Relaxed surfaces of TaPd5 (Cmmm)

Miller indices refer to the conventional cell with roughly a = 4.0 Å, b = 11.7 Å, c = 4.0 Å. A slab's termination, or an adsorbate's site, needn't be the most stable one. Unless it was free, the lattice is the bulk crystal's, which may come from another functional.

A (010) slab with O added as an adsorbate (OPd20Ta4), relaxed in RPBE with the first 16 atoms held:
25
Lattice="4.0135 4.0232 0 -4.0135 4.0232 0 0 0 24.6749" pbc="T T F"
Pd 0 2.012 6.267
Pd -2.007 4.023 6.269
Pd 2.007 4.023 6.269
Pd 0 6.035 6.267
Ta 0 0 8.113
Pd -2.007 2.012 8.136
Pd 2.007 2.012 8.136
Ta 0 4.023 8.113
Pd -2.007 4.023 10.013
Pd 2.007 4.023 10.013
Pd 0 2.012 10.062
Pd 0 6.035 10.062
Pd -2.007 2.012 12.113
Pd 2.007 2.012 12.113
Pd 0 0 12.162
Pd 0 4.023 12.162
Pd 0 6.035 13.947
Pd 0 2.012 14.123
Ta -2.007 4.023 14.052
Ta 2.007 4.023 14.052
Pd 0 4.058 15.931
Pd -1.957 6.035 15.928
Pd 1.957 6.035 15.928
Pd 0 8.012 15.93
O -0.001 6.034 17.004

A (010) slab with O added as an adsorbate (OPd20Ta4), relaxed in RPBE with the first 16 atoms held:
25
Lattice="4.0135 4.0232 0 -4.0135 4.0232 0 0 0 24.6749" pbc="T T F"
Pd 0 2.012 6.267
Pd -2.007 4.023 6.269
Pd 2.007 4.023 6.269
Pd 0 6.035 6.267
Ta 0 0 8.113
Pd -2.007 2.012 8.136
Pd 2.007 2.012 8.136
Ta 0 4.023 8.113
Pd -2.007 4.023 10.013
Pd 2.007 4.023 10.013
Pd 0 2.012 10.062
Pd 0 6.035 10.062
Pd -2.007 2.012 12.113
Pd 2.007 2.012 12.113
Pd 0 0 12.162
Pd 0 4.023 12.162
Pd 0 2.012 14.039
Ta -2.007 4.023 14.011
Ta 2.007 4.023 14.047
Pd 0 6.035 14.039
Pd -2.007 2.152 16.002
Pd -3.87 4.023 16
Pd -0.143 4.023 16
Pd -2.007 5.895 16.001
O 2.007 4.024 16.053

A (010) slab with CO added as an adsorbate (COPd20Ta4), relaxed in RPBE with the first 16 atoms held:
26
Lattice="4.0135 4.0232 0 -4.0135 4.0232 0 0 0 24.6749" pbc="T T F"
Pd 0 2.012 6.267
Pd -2.007 4.023 6.269
Pd 2.007 4.023 6.269
Pd 0 6.035 6.267
Ta 0 0 8.113
Pd -2.007 2.012 8.136
Pd 2.007 2.012 8.136
Ta 0 4.023 8.113
Pd -2.007 4.023 10.013
Pd 2.007 4.023 10.013
Pd 0 2.012 10.062
Pd 0 6.035 10.062
Pd -2.007 2.012 12.113
Pd 2.007 2.012 12.113
Pd 0 0 12.162
Pd 0 4.023 12.162
Pd 0.077 2.012 14.042
Pd -0.077 6.035 14.042
Ta -2.007 3.999 14.06
Ta 2.007 4.047 14.056
Pd 0.002 0.002 15.895
Pd -0.002 4.023 15.895
Pd 2.005 6.032 15.88
Pd 2.009 2.017 16.116
C 2.026 2.036 18.053
O 2.03 2.04 19.208

A (010) slab with CO added as an adsorbate (COPd20Ta4), relaxed in RPBE with the first 16 atoms held:
26
Lattice="4.0135 4.0232 0 -4.0135 4.0232 0 0 0 24.6749" pbc="T T F"
Pd 0 2.012 6.267
Pd -2.007 4.023 6.269
Pd 2.007 4.023 6.269
Pd 0 6.035 6.267
Ta 0 0 8.113
Pd -2.007 2.012 8.136
Pd 2.007 2.012 8.136
Ta 0 4.023 8.113
Pd -2.007 4.023 10.013
Pd 2.007 4.023 10.013
Pd 0 2.012 10.062
Pd 0 6.035 10.062
Pd -2.007 2.012 12.113
Pd 2.007 2.012 12.113
Pd 0 0 12.162
Pd 0 4.023 12.162
Ta 1.984 4.052 14.029
Pd -0.035 6.065 14.016
Pd 0.049 1.969 14.053
Ta -1.999 4.014 14.068
Pd -0.023 4.05 15.882
Pd 1.983 6.054 15.883
Pd 1.985 2.122 16.019
Pd 3.914 4.048 16.014
C 2.867 3.161 17.607
O 2.97 3.067 18.766
